Relaxed structures from a DFT study of B on Ga's site at the perfect basal screw dislocation in GaN (P63mc)

They can include metastable forms and reference structures, such as a clean host or a free molecule. Learned potentials proposed many of the starting structures, and made any amorphous part.

The defect in the dipole's cell (BGa287N288, charge +1, net moment 1 μB), relaxed in r2SCAN:
576
Lattice="16.6421 -15.5336 1.5917 16.5744 15.5336 -1.592 0 0 12.7345" pbc="T T T"
Ga 10.364 8.089 -0.613
Ga 21.444 8.064 -0.56
N 12.206 7.46 -0.465
N 21.446 10.016 -0.527
Ga 12.203 10.678 -0.486
N 21.472 4.827 -0.396
Ga 12.22 5.508 -0.399
N 17.74 7.45 -0.412
Ga 15.898 8.09 -0.395
N 15.898 10.042 -0.409
Ga 17.739 10.672 -0.412
N 15.908 4.865 -0.287
Ga 17.744 5.5 -0.297
N 17.729 12.623 -0.346
Ga 15.89 13.261 -0.322
N 12.197 2.271 -0.153
Ga 15.879 2.914 -0.087
N 17.702 2.266 -0.027
Ga 21.356 2.88 0.045
N 26.128 2.278 0.072
Ga 29.762 2.922 0.064
N 15.908 -0.318 0.186
Ga 12.23 0.326 0.2
Ga 17.739 0.317 0.204
N 3.861 2.265 0.188
Ga 15.92 -2.266 0.329
Ga 24.462 3.069 0.341
N 12.241 -2.903 0.388
N 17.755 -2.913 0.378
N 21.405 -0.373 0.375
N 10.418 -0.316 0.377
Ga 10.407 -2.257 0.514
Ga 21.429 -2.303 0.516
Ga 26.137 5.58 0.464
N 10.411 -5.479 0.595
N 22.984 2.127 0.605
Ga 7.61 2.903 0.563
N 7.617 4.852 0.618
Ga 23.303 -4.856 0.712
N 23.287 -2.898 0.737
Ga 23.222 0.265 0.672
N 24.316 4.913 0.743
Ga 24.217 8.078 0.766
Ga 6.702 -4.852 0.883
N 6.688 -2.902 0.931
N 27.005 -5.488 0.954
Ga 9.446 5.492 0.978
N 9.433 7.446 0.967
Ga 4.851 -2.279 1.146
Ga 27 -2.265 1.062
N 20.509 7.435 1.056
Ga 13.133 8.092 1.134
N 13.132 10.045 1.111
Ga 20.507 10.665 1.081
N 28.838 -2.901 1.188
N 27.004 -0.303 1.176
N 13.147 4.866 1.218
Ga 20.504 5.488 1.196
N 14.975 7.458 1.199
Ga 18.664 8.083 1.169
N 18.667 10.033 1.17
Ga 14.973 10.675 1.185
Ga 6.64 0.347 1.295
N 9.39 2.254 1.261
N 18.668 4.859 1.306
Ga 14.982 5.506 1.289
N 14.965 12.627 1.258
Ga 18.655 13.258 1.253
N 4.833 -0.33 1.366
N 32.525 -0.32 1.411
Ga 1.145 0.319 1.446
Ga 28.84 0.316 1.354
Ga 13.125 2.919 1.431
N 14.953 2.275 1.519
N 15.007 -13.265 1.649
N 20.368 2.242 1.644
N 28.859 2.268 1.647
Ga 18.583 2.906 1.566
Ga 18.685 -12.62 1.717
Ga 27.078 2.95 1.704
N 13.159 -0.314 1.807
N 18.643 -0.339 1.831
Ga 14.985 0.325 1.758
Ga 4.794 2.92 1.824
N 13.201 -10.666 1.884
N 18.705 -10.67 1.885
Ga 15.039 -10.026 1.861
N 15 -2.905 1.931
Ga 20.47 0.297 1.912
Ga 20.541 -10.029 1.992
N 15.018 -8.079 1.962
Ga 13.188 -7.425 2.003
Ga 18.696 -7.449 2.008
N 13.172 -5.483 2.044
N 18.688 -5.503 2.021
Ga 15.013 -4.85 1.989
Ga 13.165 -2.259 1.957
Ga 18.67 -2.284 1.972
Ga 9.439 0.326 1.96
N 6.586 2.235 2.017
N 27.038 4.883 2.015
N 20.535 -8.082 2.108
N 9.499 -8.035 2.138
Ga 20.528 -4.88 2.117
N 9.46 -2.898 2.143
N 20.503 -2.938 2.098
Ga 9.475 -4.844 2.203
Ga 6.666 5.484 2.2
Ga 24.236 -7.454 2.327
N 24.238 -5.497 2.321
N 24.241 -0.33 2.299
N 7.639 -5.506 2.444
Ga 24.226 -2.286 2.355
Ga 23.264 5.501 2.392
N 23.281 7.438 2.379
Ga 26.076 -4.862 2.539
Ga 7.636 -2.255 2.515
N 26.067 -2.906 2.624
N 10.391 4.856 2.612
Ga 10.365 8.083 2.573
Ga 21.433 8.082 2.626
N 3.919 -2.917 2.737
N 7.679 -0.316 2.737
N 12.208 7.457 2.721
N 21.44 10.029 2.657
Ga 12.204 10.674 2.699
Ga 29.769 -2.273 2.803
Ga 26.041 0.297 2.772
N 21.465 4.836 2.782
Ga 12.222 5.505 2.787
N 17.739 7.454 2.773
Ga 15.897 8.091 2.79
N 15.897 10.042 2.776
Ga 17.739 10.672 2.772
N 17.729 12.623 2.838
N 29.768 -0.318 2.937
Ga 10.375 2.913 2.853
N 15.903 4.867 2.898
Ga 17.738 5.505 2.89
Ga 15.89 13.26 2.864
N 2.071 -0.326 3.015
Ga 3.898 0.331 3.006
Ga 31.606 0.316 3.021
N 12.199 2.272 3.034
Ga 15.859 2.917 3.107
N 17.672 2.266 3.174
Ga 21.307 2.891 3.177
N 17.761 -13.269 3.282
Ga 15.937 -12.623 3.263
N 26.115 2.272 3.252
Ga 29.784 2.919 3.262
N 15.949 -10.674 3.441
N 15.897 -0.321 3.373
Ga 12.231 0.327 3.385
Ga 17.725 0.316 3.392
N 3.859 2.265 3.372
Ga 12.302 -10.006 3.5
Ga 17.786 -10.032 3.482
Ga 15.915 -2.267 3.515
N 21.468 -10.664 3.586
N 12.26 -8.063 3.599
N 17.774 -8.085 3.589
Ga 15.94 -7.44 3.558
N 15.928 -5.494 3.583
Ga 17.767 -4.862 3.606
Ga 12.255 -4.839 3.642
N 12.243 -2.899 3.572
N 17.749 -2.916 3.567
N 21.396 -0.384 3.554
N 10.419 -0.315 3.561
N 22.971 2.085 3.574
Ga 24.463 3.08 3.578
Ga 26.135 5.578 3.647
Ga 21.466 -7.456 3.72
Ga 10.432 -7.397 3.72
N 21.464 -5.506 3.725
Ga 10.408 -2.257 3.697
Ga 21.421 -2.316 3.699
Ga 7.61 2.903 3.747
N 10.413 -5.465 3.783
Ga 23.221 0.219 3.842
N 7.617 4.851 3.802
N 23.304 -8.096 3.896
Ga 23.3 -4.869 3.898
N 23.28 -2.915 3.925
N 24.302 4.916 3.94
Ga 24.217 8.098 3.958
N 27.008 -5.496 4.143
Ga 6.702 -4.852 4.065
N 6.688 -2.901 4.113
Ga 27.003 -2.272 4.249
Ga 9.446 5.491 4.163
N 9.433 7.445 4.153
N 20.507 7.442 4.24
Ga 4.851 -2.279 4.329
Ga 13.134 8.092 4.32
N 13.131 10.045 4.298
Ga 20.505 10.671 4.267
N 28.84 -2.906 4.374
N 27.006 -0.307 4.364
N 9.39 2.254 4.445
N 13.149 4.866 4.405
Ga 20.502 5.495 4.38
N 14.976 7.458 4.386
Ga 18.663 8.086 4.355
N 18.666 10.036 4.355
Ga 14.972 10.675 4.37
N 14.963 12.627 4.443
Ga 18.656 13.259 4.437
N 4.833 -0.329 4.548
Ga 6.64 0.347 4.478
Ga 28.842 0.313 4.54
N 18.669 4.861 4.488
Ga 14.984 5.507 4.478
N 32.525 -0.322 4.601
Ga 1.145 0.319 4.633
Ga 13.125 2.919 4.622
N 14.953 2.277 4.718
Ga 18.59 2.908 4.746
N 15.022 -13.269 4.84
N 20.383 2.253 4.813
N 28.856 2.266 4.833
Ga 18.682 -12.62 4.902
Ga 14.984 0.327 4.948
Ga 27.076 2.948 4.904
Ga 15.042 -10.026 5.046
N 13.159 -0.312 4.995
N 18.643 -0.334 5.012
Ga 4.795 2.92 5.007
N 13.205 -10.668 5.069
N 18.704 -10.671 5.069
N 15.019 -8.079 5.147
N 14.999 -2.904 5.119
Ga 13.165 -2.257 5.143
Ga 9.439 0.325 5.145
Ga 20.471 0.305 5.091
Ga 20.54 -10.029 5.177
Ga 13.19 -7.425 5.188
Ga 18.696 -7.448 5.192
N 13.173 -5.484 5.228
N 18.687 -5.503 5.206
Ga 15.013 -4.849 5.175
Ga 18.67 -2.281 5.157
N 6.586 2.235 5.2
N 27.039 4.882 5.193
N 20.534 -8.082 5.295
N 9.496 -8.035 5.319
Ga 20.527 -4.879 5.304
N 9.46 -2.892 5.327
N 20.502 -2.937 5.287
Ga 9.476 -4.834 5.391
Ga 6.666 5.485 5.384
Ga 24.236 -7.454 5.513
N 24.239 -5.498 5.508
Ga 24.228 -2.294 5.535
N 24.246 -0.345 5.46
N 7.64 -5.492 5.631
Ga 23.263 5.51 5.592
N 23.281 7.446 5.566
Ga 26.077 -4.864 5.725
Ga 7.635 -2.255 5.699
N 26.069 -2.908 5.81
N 10.391 4.856 5.796
Ga 10.365 8.085 5.759
Ga 21.434 8.085 5.811
N 21.44 10.032 5.841
N 3.92 -2.913 5.922
N 7.678 -0.315 5.921
N 12.207 7.458 5.906
Ga 12.201 10.678 5.884
Ga 29.766 -2.271 5.99
Ga 26.037 0.304 5.954
Ga 10.374 2.913 6.038
N 21.464 4.849 5.963
Ga 12.221 5.507 5.972
N 17.743 7.452 5.96
Ga 15.9 8.091 5.975
N 15.899 10.042 5.961
Ga 17.74 10.673 5.957
N 17.73 12.623 6.023
Ga 15.891 13.261 6.048
N 29.76 -0.315 6.128
N 15.913 4.866 6.086
Ga 17.75 5.503 6.08
N 2.072 -0.325 6.2
Ga 3.899 0.33 6.19
Ga 31.6 0.316 6.208
N 12.197 2.272 6.221
Ga 15.881 2.916 6.298
N 17.708 2.273 6.375
Ga 21.333 2.901 6.354
N 17.761 -13.269 6.471
Ga 15.937 -12.623 6.456
N 23 2.092 6.525
N 26.114 2.275 6.451
Ga 29.762 2.917 6.461
N 15.951 -10.674 6.627
N 15.907 -0.316 6.56
Ga 12.23 0.327 6.571
Ga 17.738 0.321 6.581
N 3.861 2.264 6.556
Ga 12.304 -10.007 6.683
Ga 17.787 -10.031 6.667
Ga 15.942 -7.438 6.744
Ga 15.919 -2.264 6.7
N 21.396 -0.371 6.73
N 10.418 -0.315 6.747
N 21.468 -10.664 6.77
N 12.26 -8.064 6.782
N 17.775 -8.084 6.775
N 15.93 -5.492 6.768
Ga 17.77 -4.857 6.791
Ga 12.254 -4.839 6.826
N 12.242 -2.9 6.756
N 17.754 -2.909 6.755
Ga 24.449 3.076 6.797
Ga 26.137 5.576 6.827
Ga 10.432 -7.399 6.904
Ga 21.466 -7.45 6.905
N 21.465 -5.498 6.912
Ga 10.407 -2.256 6.883
Ga 21.426 -2.301 6.881
Ga 7.61 2.904 6.931
N 10.412 -5.466 6.967
Ga 23.213 0.268 6.972
N 7.617 4.852 6.985
N 23.303 -8.095 7.081
Ga 23.302 -4.859 7.085
N 23.282 -2.903 7.111
N 24.309 4.921 7.118
Ga 24.218 8.083 7.152
N 27.006 -5.494 7.33
Ga 6.702 -4.851 7.253
N 6.689 -2.901 7.299
Ga 9.445 5.493 7.347
N 9.432 7.446 7.336
Ga 26.994 -2.257 7.436
N 20.514 7.443 7.427
Ga 4.851 -2.279 7.515
Ga 13.133 8.095 7.503
Ga 18.669 8.085 7.541
N 13.13 10.049 7.481
N 18.668 10.035 7.54
Ga 20.508 10.666 7.455
N 28.832 -2.899 7.559
N 26.985 -0.287 7.56
N 9.388 2.254 7.629
N 13.151 4.867 7.588
Ga 20.524 5.496 7.573
N 14.975 7.459 7.569
Ga 14.972 10.676 7.554
N 14.962 12.628 7.626
Ga 18.657 13.258 7.621
N 4.834 -0.33 7.733
Ga 6.64 0.347 7.662
Ga 28.824 0.319 7.729
N 18.69 4.86 7.678
Ga 14.986 5.507 7.66
N 32.527 -0.322 7.783
Ga 1.146 0.319 7.816
Ga 13.129 2.92 7.804
N 14.958 2.276 7.898
Ga 18.652 2.908 7.947
N 15.006 -13.268 8.031
N 20.479 2.275 8.039
N 28.806 2.273 8.039
Ga 18.686 -12.62 8.086
Ga 14.987 0.327 8.131
Ga 27.014 2.965 8.115
Ga 15.042 -10.026 8.23
N 13.161 -0.313 8.178
N 18.669 -0.321 8.2
Ga 4.795 2.92 8.191
N 13.205 -10.67 8.253
N 18.705 -10.67 8.253
N 15.018 -8.079 8.331
N 14.999 -2.903 8.302
Ga 13.165 -2.258 8.327
Ga 18.681 -2.27 8.342
Ga 9.438 0.327 8.329
Ga 20.501 0.326 8.283
Ga 20.541 -10.027 8.36
Ga 13.188 -7.425 8.372
Ga 18.7 -7.443 8.376
N 13.173 -5.484 8.412
N 18.695 -5.495 8.39
Ga 15.013 -4.848 8.358
N 6.586 2.234 8.384
N 27.051 4.889 8.369
N 20.536 -8.081 8.478
N 9.498 -8.038 8.501
Ga 20.534 -4.861 8.492
N 9.46 -2.898 8.512
N 20.517 -2.912 8.48
Ga 9.475 -4.843 8.578
N 24.216 -0.286 8.63
Ga 6.666 5.486 8.568
Ga 24.236 -7.45 8.697
N 24.238 -5.493 8.691
Ga 24.218 -2.247 8.717
N 7.638 -5.502 8.819
Ga 23.314 5.44 8.789
N 23.299 7.397 8.762
Ga 26.071 -4.85 8.906
Ga 7.636 -2.255 8.883
Ga 10.363 8.09 8.941
N 26.054 -2.891 8.99
N 10.391 4.856 8.979
Ga 21.451 8.063 8.999
N 21.447 10.017 9.025
N 3.921 -2.916 9.107
N 7.679 -0.316 9.106
Ga 25.984 0.375 9.131
N 12.205 7.46 9.087
N 17.743 7.45 9.141
N 15.899 10.042 9.143
Ga 12.198 10.685 9.065
Ga 17.74 10.672 9.14
Ga 29.766 -2.266 9.171
Ga 10.374 2.914 9.22
N 21.495 4.856 9.159
Ga 12.221 5.508 9.153
Ga 15.9 8.091 9.158
N 17.729 12.623 9.206
Ga 15.891 13.262 9.23
N 29.762 -0.312 9.305
N 15.914 4.866 9.267
Ga 17.751 5.5 9.259
N 2.073 -0.326 9.383
Ga 3.899 0.331 9.373
Ga 31.601 0.318 9.388
N 12.197 2.271 9.401
N 17.715 2.27 9.543
Ga 15.889 2.916 9.474
Ga 15.94 -12.621 9.637
Ga 21.489 2.917 9.584
Ga 29.77 2.926 9.631
N 17.762 -13.269 9.652
N 15.912 -0.316 9.74
N 3.861 2.265 9.739
N 25.847 2.433 9.657
N 15.952 -10.672 9.81
Ga 17.788 -10.029 9.85
Ga 12.23 0.327 9.753
Ga 17.743 0.321 9.761
Ga 12.307 -10.004 9.866
Ga 15.943 -7.437 9.926
N 15.932 -5.491 9.95
N 12.241 -2.904 9.939
N 17.756 -2.907 9.933
Ga 15.921 -2.264 9.882
N 10.418 -0.316 9.929
N 21.467 -0.302 9.919
N 23.28 2.314 9.935
B 24.458 3.09 9.927
N 21.468 -10.664 9.953
N 12.261 -8.063 9.966
N 17.776 -8.081 9.956
Ga 17.771 -4.855 9.972
Ga 12.251 -4.845 10.01
Ga 26.114 5.507 10.001
Ga 10.426 -7.419 10.095
Ga 21.468 -7.448 10.087
N 21.471 -5.497 10.091
Ga 10.407 -2.257 10.066
Ga 21.455 -2.257 10.066
Ga 7.61 2.903 10.113
N 10.41 -5.481 10.155
Ga 23.284 0.402 10.183
N 24.37 4.616 10.237
N 7.617 4.852 10.168
N 23.304 -8.094 10.264
Ga 23.304 -4.848 10.265
N 23.292 -2.89 10.292
Ga 24.224 8.088 10.324
Ga 6.702 -4.852 10.436
N 27.004 -5.487 10.509
N 6.689 -2.902 10.483
Ga 9.445 5.494 10.529
N 9.432 7.447 10.518
Ga 26.99 -2.237 10.602
N 20.509 7.434 10.609
Ga 20.51 10.661 10.635
N 28.826 -2.89 10.738
Ga 4.852 -2.279 10.699
N 26.979 -0.255 10.703
N 14.974 7.458 10.75
Ga 13.133 8.095 10.684
Ga 18.667 8.083 10.722
N 13.13 10.049 10.66
N 18.669 10.033 10.722
Ga 14.971 10.677 10.735
Ga 6.64 0.347 10.846
N 9.389 2.254 10.812
N 13.149 4.867 10.769
Ga 14.984 5.507 10.84
Ga 20.514 5.486 10.751
N 14.961 12.63 10.808
Ga 18.657 13.256 10.804
N 4.834 -0.33 10.917
Ga 28.828 0.331 10.898
N 18.684 4.855 10.858
N 32.527 -0.32 10.964
Ga 1.146 0.319 10.998
Ga 13.128 2.92 10.983
N 14.955 2.275 11.071
Ga 18.656 2.901 11.11
N 15.01 -13.266 11.207
N 20.48 2.256 11.182
N 28.807 2.284 11.18
Ga 27.006 2.974 11.238
Ga 18.686 -12.619 11.269
Ga 14.987 0.326 11.31
N 13.206 -10.663 11.437
N 18.705 -10.67 11.436
Ga 15.042 -10.023 11.414
N 13.161 -0.314 11.359
N 18.671 -0.327 11.377
Ga 4.796 2.92 11.374
Ga 20.541 -10.027 11.543
N 15.02 -8.077 11.513
Ga 15.013 -4.849 11.54
N 15 -2.903 11.483
Ga 13.164 -2.26 11.509
Ga 18.681 -2.276 11.521
Ga 9.438 0.326 11.512
Ga 20.503 0.31 11.465
Ga 13.19 -7.425 11.555
Ga 18.699 -7.444 11.558
N 13.174 -5.484 11.595
N 18.694 -5.496 11.571
N 20.518 -2.916 11.64
N 6.586 2.235 11.567
N 27.039 4.896 11.571
N 9.483 -8.086 11.688
N 20.536 -8.08 11.659
Ga 20.534 -4.864 11.664
N 9.46 -2.896 11.694
Ga 9.476 -4.839 11.758
N 24.232 -0.273 11.842
Ga 6.666 5.486 11.75
Ga 24.236 -7.448 11.878
N 24.24 -5.49 11.871
Ga 24.22 -2.242 11.899
Ga 23.278 5.439 11.926
N 23.293 7.391 11.913
N 7.642 -5.502 12
Ga 26.073 -4.843 12.086
Ga 7.636 -2.255 12.066
N 26.061 -2.88 12.167
N 10.391 4.856 12.161
N 3.921 -2.92 12.289
N 7.678 -0.316 12.289
Ga 26.039 0.324 12.324
Ga 29.764 -2.265 12.35
Ga 10.374 2.913 12.402
N 29.758 -0.308 12.48
N 2.073 -0.327 12.566
Ga 3.899 0.331 12.557
Ga 31.6 0.319 12.568
N 17.762 -13.269 12.835
Ga 15.94 -12.621 12.817
N 15.951 -10.672 12.993
Ga 12.298 -10.003 13.049
Ga 17.787 -10.03 13.033
N 21.468 -10.664 13.136
N 12.261 -8.061 13.147
N 17.775 -8.083 13.138
Ga 15.942 -7.438 13.11
N 15.93 -5.492 13.133
Ga 17.77 -4.86 13.154
Ga 12.252 -4.845 13.192
Ga 10.426 -7.418 13.262
Ga 21.467 -7.45 13.269
N 21.467 -5.498 13.272
N 23.304 -8.094 13.445
